Relaxed crystal structures

BaZn(O2)2 (F222), relaxed in HSE06:
{"group": "F222", "cell": {"a": 4.004, "b": 7.064, "c": 12.025}, "sites": [["Zn", "4a", 0, 0, 0], ["Ba", "4d", 0.75, 0.75, 0.75], ["O", "16k", 0.2574, 0.1468, 0.1115]]}

ZnTa2O6 (P-3), relaxed in HSE06:
{"group": "P-3", "cell": {"a": 5.189, "c": 4.51}, "sites": [["Zn", "1a", 0, 0, 0], ["Ta", "2d", "1/3", "2/3", 0.5273], ["O", "6g", 0.3505, -0.0042, 0.2675]]}

CaZn2Ti2Ta2O12 (R-3), relaxed in HSE06:
{"group": "R-3", "cell": {"a": 5.16, "c": 29.036}, "sites": [["Ca", "3a", 0, 0, 0], ["Zn", "6c", 0, 0, 0.1528], ["Ti", "6c", 0, 0, 0.2553], ["Ta", "6c", 0, 0, 0.4238], ["O", "18f", 0.3661, 0.9949, 0.0503], ["O", "18f", 0.6435, 0.0144, 0.1249]]}

CaZn2Ti2Ta2O12 (P-1), relaxed in HSE06:
{"group": "P-1", "cell": {"a": 5.188, "b": 10.541, "c": 10.817, "alpha": 88.64, "beta": 70.07, "gamma": 120.53}, "sites": [["Ca", "1a", 0, 0, 0], ["Ca", "1c", 0, 0.5, 0], ["Zn", "2i", 0.5845, 0.8889, 0.4297], ["Zn", "2i", 0.5781, 0.3806, 0.4219], ["Ti", "2i", 0.4335, 0.1057, 0.2443], ["Ti", "2i", 0.0846, 0.2472, 0.2488], ["Ta", "2i", 0.4017, 0.5797, 0.2461], ["Ta", "2i", 0.1051, 0.7738, 0.2515], ["O", "2i", 0.2218, 0.959, 0.1481], ["O", "2i", 0.2127, 0.4519, 0.1443], ["O", "2i", 0.854, 0.1442, 0.1481], ["O", "2i", 0.8574, 0.6482, 0.1462], ["O", "2i", 0.493, 0.7746, 0.1488], ["O", "2i", 0.4923, 0.2743, 0.1492], ["O", "2i", 0.2941, 0.9019, 0.3606], ["O", "2i", 0.2876, 0.3971, 0.3573], ["O", "2i", 0.6283, 0.2085, 0.3731], ["O", "2i", 0.6311, 0.7095, 0.3766], ["O", "2i", -0.0003, 0.5761, 0.3582], ["O", "2i", 0.0073, 0.0786, 0.3549]]}

CaZn2Ti2Nb2O12 (R-3), relaxed in HSE06:
{"group": "R-3", "cell": {"a": 5.152, "c": 29.012}, "sites": [["Ca", "3a", 0, 0, 0], ["Zn", "6c", 0, 0, 0.1528], ["Ti", "6c", 0, 0, 0.2553], ["Nb", "6c", 0, 0, 0.4239], ["O", "18f", 0.3659, 0.9944, 0.0504], ["O", "18f", 0.6431, 0.0142, 0.1249]]}

MgZn2Ti2Nb2O12 (R-3), relaxed in HSE06:
{"group": "R-3", "cell": {"a": 5.106, "c": 27.481}, "sites": [["Mg", "3a", 0, 0, 0], ["Zn", "6c", 0, 0, 0.152], ["Ti", "6c", 0, 0, 0.2609], ["Nb", "6c", 0, 0, 0.4194], ["O", "18f", 0.3448, 0.995, 0.0449], ["O", "18f", 0.6408, 0.0149, 0.1226]]}

ZnTiWO6 (P3), relaxed in HSE06:
{"group": "P3", "cell": {"a": 5.036, "c": 4.529}, "sites": [["Zn", "1a", 0, 0, 0], ["Ti", "1b", "1/3", "2/3", 0.5766], ["W", "1c", "2/3", "1/3", 0.4776], ["O", "3d", 0.355, 0.0035, 0.2918], ["O", "3d", 0.6496, 0.0094, 0.752]]}

ZnTiWO6 (P1), relaxed in HSE06:
{"group": "P1", "cell": {"a": 5.129, "b": 5.113, "c": 5.203, "alpha": 77.87, "beta": 109.97, "gamma": 119.72}, "sites": [["Zn", "1a", 0.2095, 0, 0.59], ["Ti", "1a", 0.4441, 0.6835, 0.2597], ["W", "1a", 0.7584, 0.3677, 0.1676], ["O", "1a", 0.4114, 0.0362, -0.0154], ["O", "1a", 1.0339, 0.4263, -0.0007], ["O", "1a", 0.6449, 0.6517, 0.0009], ["O", "1a", 0.8066, 0.0194, 0.4257], ["O", "1a", 0.1531, 0.6499, 0.4286], ["O", "1a", 0.5232, 0.3641, 0.428]]}

ZnTiWO6 (P21), relaxed in r2SCAN:
{"group": "P2_1", "cell": {"a": 5.143, "b": 9.622, "c": 5.126, "beta": 120.2}, "sites": [["Zn", "2a", 0.863, 0.295, 0.0399], ["Ti", "2a", 0.1966, 0.1301, 0.6989], ["W", "2a", 0.5395, 0.0813, 0.3786], ["O", "2a", 0.2426, 0.9901, 0.0355], ["O", "2a", 0.8681, -0.0053, 0.4244], ["O", "2a", 0.4824, -0.0016, 0.6579], ["O", "2a", 0.5067, 0.2126, 0.0454], ["O", "2a", 0.8507, 0.2155, 0.6745], ["O", "2a", 0.2189, 0.2159, 0.3845]]}

ZnTaNbO6 (P1), relaxed in HSE06:
{"group": "P1", "cell": {"a": 5.299, "b": 5.284, "c": 5.218, "alpha": 78.11, "beta": 110.59, "gamma": 119.73}, "sites": [["Zn", "1a", 0.2095, 0, 0.59], ["Ta", "1a", 0.4397, 0.6789, 0.2502], ["Nb", "1a", 0.7587, 0.3619, 0.173], ["O", "1a", 0.4106, 0.0215, 0.9841], ["O", "1a", 0.0357, 0.4264, 0.0004], ["O", "1a", 0.6321, 0.6381, 0.0026], ["O", "1a", 0.8111, 0.0114, 0.431], ["O", "1a", 0.1625, 0.6606, 0.4314], ["O", "1a", 0.5145, 0.359, 0.4358]]}

ZnTaNbO6 (P1), relaxed in r2SCAN:
{"group": "P1", "cell": {"a": 5.301, "b": 5.292, "c": 5.118, "alpha": 78.27, "beta": 110.02, "gamma": 119.67}, "sites": [["Zn", "1a", 0.2095, 0, 0.59], ["Ta", "1a", 0.4477, 0.68, 0.2557], ["Nb", "1a", 0.7653, 0.3633, 0.1704], ["O", "1a", 0.4143, 0.0218, 0.9855], ["O", "1a", 0.0475, 0.4264, 0.9974], ["O", "1a", 0.6436, 0.6445, -0.0003], ["O", "1a", 0.8182, 0.0124, 0.4368], ["O", "1a", 0.167, 0.6614, 0.4373], ["O", "1a", 0.5197, 0.3589, 0.4425]]}

ZnTaNbO6 (P21212), relaxed in HSE06:
{"group": "P2_12_12", "cell": {"a": 5.028, "b": 14.213, "c": 5.745}, "sites": [["Zn", "2a", 0, 0, 0.0724], ["Zn", "2b", 0, 0.5, 0.5916], ["Ta", "4c", 0.0093, 0.3386, 0.0748], ["Nb", "4c", 0.0092, 0.1594, 0.5669], ["O", "4c", 0.1615, 0.08, 0.3674], ["O", "4c", 0.1619, 0.7437, 0.3754], ["O", "4c", 0.1632, 0.4202, 0.8725], ["O", "4c", 0.1668, 0.7547, 0.8763], ["O", "4c", 0.1822, 0.0973, 0.8506], ["O", "4c", 0.1837, 0.4024, 0.3567]]}

ZnTaNbO6 (Pbcn), relaxed in HSE06:
{"group": "Pbcn", "cell": {"a": 4.727, "b": 17.174, "c": 5.029}, "sites": [["Zn", "4c", 0, 0.0992, 0.25], ["Nb", "4c", 0, 0.4424, 0.25], ["Ta", "4c", 0, 0.7801, 0.25], ["O", "8d", 0.2158, 0.4652, 0.5682], ["O", "8d", 0.2286, 0.1282, 0.5987], ["O", "8d", 0.2412, 0.2115, 0.0719]]}

ZnTaNbO6 (P42nm), relaxed in HSE06:
{"group": "P4_2nm", "cell": {"a": 4.741, "c": 9.172}, "sites": [["Zn", "2a", 0, 0, 0], ["Ta", "2a", 0, 0, 0.332], ["Nb", "2a", 0, 0, 0.6682], ["O", "4c", 0.3128, 0.3128, 0], ["O", "4c", 0.2954, 0.2954, 0.3217], ["O", "4c", 0.2949, 0.2949, 0.6778]]}
